Relaxed structures from a DFT study of Ti on Si's site in SiC (P63mc); 4H polytype, on the quasi-cubic site of Si

They can include metastable forms, forms that only their symmetry keeps from distorting, and reference structures, such as a clean host or a free molecule. Many lattices were held, and may come from another functional. Learned potentials proposed many of the starting structures, and made any amorphous part.

A supercell with the defect (80 C, 79 Si and 1 Ti atoms, charge -1, net moment 1 μB), relaxed in HSE06:
160
Lattice="-6.1558 10.6622 0 7.6948 -2.6655 -10.0772 -12.3116 -5.3311 0" pbc="T T T"
C -6.157 -5.327 -8.185
C -3.083 -5.331 -8.186
C -7.694 -2.667 -8.186
C -4.617 -2.664 -8.188
C -1.539 -2.665 -8.188
C 1.539 -2.66 -8.186
C 4.621 -2.664 -8.189
C -9.229 -0.001 -8.187
C -6.155 -0.003 -8.186
C -3.077 0.002 -8.188
C 0.002 0.004 -8.185
C 3.077 -0.001 -8.19
C -10.771 2.665 -8.189
C -7.695 2.665 -8.191
C -4.617 2.664 -8.192
C -1.536 2.668 -8.189
C 1.54 2.666 -8.189
C -6.163 5.33 -8.189
C 0.005 5.332 -8.188
C -3.088 5.337 -8.09
Si -4.62 -6.222 -7.559
Si -6.154 -3.552 -7.554
Si -3.08 -3.553 -7.557
Si 0.004 -3.557 -7.563
Si -7.695 -0.89 -7.557
Si -4.615 -0.889 -7.556
Si -1.537 -0.887 -7.561
Si 1.537 -0.89 -7.556
Si 4.615 -0.893 -7.561
Si -9.233 1.776 -7.56
Si -6.152 1.779 -7.563
Si -3.077 1.785 -7.564
Si -0.004 1.781 -7.558
Si 3.075 1.774 -7.561
Si -7.694 4.443 -7.562
Si -4.609 4.447 -7.553
Si 1.537 4.444 -7.559
Si -1.555 4.456 -7.562
Si -3.076 7.097 -7.553
Si -0.003 7.105 -7.561
C -7.7 -6.219 -5.666
C -9.239 -3.556 -5.666
C -6.155 -3.552 -5.657
C -3.081 -3.553 -5.659
C -10.772 -0.889 -5.661
C -7.697 -0.89 -5.663
C -4.618 -0.891 -5.659
C -1.54 -0.888 -5.666
C 1.535 -0.886 -5.66
C -12.314 1.777 -5.661
C -9.236 1.776 -5.663
C -6.159 1.777 -5.669
C -3.08 1.782 -5.668
C -0.003 1.777 -5.661
C -10.776 4.441 -5.664
C -7.697 4.439 -5.669
C -1.532 4.44 -5.655
C -6.153 7.104 -5.667
C -4.633 4.434 -5.649
C -3.081 7.122 -5.649
Si -3.081 5.332 -5.053
Si -6.161 -5.333 -5.044
Si -7.701 -2.667 -5.043
Si -4.616 -2.664 -5.016
Si -1.532 -2.668 -5.046
Si -9.234 0 -5.038
Si -6.157 0.004 -5.044
Si -3.078 0.008 -5.046
Si -0.003 0.001 -5.038
Si 3.075 -0.001 -5.04
Si -10.775 2.665 -5.039
Si -7.694 2.666 -5.043
Si -4.621 2.667 -5.038
Si -1.54 2.67 -5.04
Si 1.535 2.665 -5.04
Si -9.231 5.327 -5.046
Si -6.158 5.328 -5.038
Si -0.001 5.33 -5.038
Si -4.615 7.998 -5.036
Si -1.542 7.998 -5.037
C -10.778 -2.666 -3.151
C -7.707 -2.67 -3.162
C -6.157 0.009 -3.164
C -3.075 0.013 -3.166
C -7.692 2.666 -3.155
C -12.32 5.324 -3.164
C -9.222 5.323 -3.168
C -3.078 5.33 -3.153
C -7.679 7.991 -3.168
C -9.235 -5.332 -3.149
C -4.613 -2.665 -3.107
C -12.309 0.002 -3.147
C -9.233 0 -3.147
C -0.001 0 -3.147
C -13.848 2.664 -3.148
C -10.77 2.667 -3.148
C -4.617 2.662 -3.148
C -1.539 2.668 -3.15
C -6.155 5.331 -3.148
C -4.614 7.997 -3.147
Si -10.773 -4.443 -2.519
Si -7.692 -4.442 -2.522
Si -12.314 -1.775 -2.519
Si -9.24 -1.778 -2.516
Si -6.186 -1.758 -2.52
Si -3.036 -1.756 -2.521
Si -13.852 0.887 -2.521
Si -10.771 0.891 -2.517
Si -7.692 0.893 -2.517
Si -4.615 0.884 -2.521
Si -1.538 0.894 -2.516
Si -15.385 3.553 -2.519
Si -12.312 3.552 -2.516
Si -9.227 3.554 -2.519
Si -6.153 3.554 -2.521
Si -3.079 3.554 -2.521
Si -10.768 6.181 -2.524
Si -7.693 6.221 -2.522
Si -4.614 6.219 -2.521
Si -6.149 8.883 -2.516
C -6.332 -1.674 -0.681
C -10.757 6.043 -0.688
C -9.065 8.967 -0.689
C -10.77 -4.441 -0.623
C -12.319 -1.769 -0.623
C -9.275 -1.778 -0.622
C -13.854 0.88 -0.623
C -10.775 0.891 -0.622
C -7.709 0.916 -0.622
C -4.613 0.883 -0.625
C -1.522 0.918 -0.621
C -12.323 3.53 -0.622
C -9.216 3.534 -0.623
C -15.375 3.552 -0.622
C -6.151 3.553 -0.624
C -3.081 3.553 -0.623
C -13.846 6.221 -0.627
C -7.687 6.219 -0.625
C -4.611 6.218 -0.623
C -6.112 8.883 -0.622
Ti -10.811 8.008 -0.132
Si -13.851 -2.656 0
Si -10.792 -2.665 0
Si -7.731 -2.655 -0.006
Si -12.312 0.002 -0.002
Si -9.238 0.001 -0.004
Si -6.18 0.021 -0.004
Si -3.052 0 -0.008
Si 0.003 -0.002 -0.005
Si -16.909 2.664 -0.002
Si -13.849 2.654 -0.001
Si -10.769 2.666 -0.004
Si -7.694 2.668 0.001
Si -4.617 2.659 -0.005
Si -15.384 5.331 -0.005
Si -12.303 5.311 -0.009
Si -9.228 5.309 -0.007
Si -6.155 5.331 -0.005
Si -3.08 5.325 -0.002
Si -7.666 8.01 -0.007
